Relaxed point defects in Hf2Nb2C3 (R-3m)

Each is one defect in a periodic cell, named by the atoms that it adds and removes. Nearby atoms may have rearranged, and its site needn't be the most stable one. Unless it was free, the lattice is the bulk crystal's, which may come from another functional.

One C vacancy (C26Hf18Nb18), relaxed in r2SCAN:
62
Lattice="1.61 0.9295 10.2841 -11.2699 -0.9295 -10.2841 -17.7098 -10.2248 -20.5681" pbc="T T T"
Nb -24.14 -10.217 -24.485
C -22.538 -9.294 -23.313
Hf -20.922 -8.371 -21.878
C -19.313 -7.449 -20.568
Hf -22.542 -9.292 -19.243
Hf -19.367 -9.268 -19.188
C -20.915 -8.377 -17.845
C -17.711 -8.372 -17.832
Nb -19.319 -7.426 -16.65
Nb -16.103 -7.426 -16.649
Nb -19.327 -9.287 -14.203
Nb -16.096 -9.293 -14.182
Nb -17.719 -6.502 -14.202
Nb -14.478 -6.502 -14.201
C -17.704 -8.367 -13.02
C -14.494 -8.368 -13.022
C -16.098 -5.596 -13.008
C -12.878 -5.576 -13.029
Hf -16.1 -7.382 -11.664
Hf -12.888 -7.441 -11.596
Hf -14.492 -4.644 -11.609
Hf -11.27 -4.638 -11.594
C -14.499 -6.52 -10.284
C -11.27 -6.507 -10.282
C -12.871 -3.704 -10.284
C -9.667 -3.705 -10.284
Hf -16.099 -5.587 -8.974
Hf -12.878 -5.58 -8.959
Hf -9.664 -5.579 -8.963
Hf -14.445 -8.34 -8.905
Hf -11.27 -2.843 -8.904
C -12.898 -7.447 -7.562
C -11.272 -4.629 -7.561
C -14.492 -4.649 -7.539
C -8.05 -4.648 -7.536
C -9.666 -1.857 -7.548
Nb -11.271 -6.507 -6.378
Nb -12.892 -3.723 -6.367
Nb -9.651 -3.723 -6.366
Nb -6.44 -3.718 -6.383
Nb -8.043 -0.938 -6.365
Nb -9.66 -5.577 -3.901
Nb -11.267 -2.799 -3.919
Nb -8.05 -2.799 -3.918
Nb -4.829 -2.788 -3.906
C -8.05 -4.648 -2.748
C -9.658 -1.853 -2.736
C -6.455 -1.848 -2.724
C -3.202 -1.849 -2.722
Hf -8.003 -0.957 -1.38
Hf -1.655 -0.955 -1.379
Hf -6.436 -3.716 -1.321
Hf -4.828 -0.933 -1.325
C -4.83 -2.789 -0.003
C -6.456 -0.001 0
C -3.204 0.001 0
Hf -6.448 -1.854 1.31
Hf -3.212 -1.854 1.312
C -4.832 -0.931 2.745
C -1.606 -0.927 2.738
Nb -3.23 -0.008 3.917
Nb -0.003 -0.002 3.898
